Relaxed structures: I41/amd YSi2(001) on P4/nmm TmOI(001)

1 cell of YSi2(001) on 1 of TmOI(001), with [100] along [100]; the film is strained by −2.5% and −2.5% in the plane and +3.4% along its normal. The learned potential PET-MAD placed the film on the substrate, for up to three pairs of terminations. DFT then relaxed up to 6 Å on each side of the interface, with the rest of the substrate held and the rest of the film rigid, and the same atoms of each slab alone.

The strained slab of I41/amd YSi2(001) alone (8 Si and 4 Y atoms), relaxed in r2SCAN+rVV10:
12
Lattice="3.8527 0 0 0 3.8527 0 0 0 26.88" pbc="T T F"
Si 1.933 0.005 6.733
Y 0.006 1.932 7.852
Si 1.933 0.006 9.023
Si 0.007 0.005 10.36
Y 1.934 1.931 11.591
Si 0.007 0.004 12.77
Si 0.012 1.932 14.102
Y 1.937 0.007 15.243
Si 0.008 1.933 16.448
Si 1.933 1.932 17.755
Y 0.006 0.004 18.928
Si 1.929 1.928 20.061
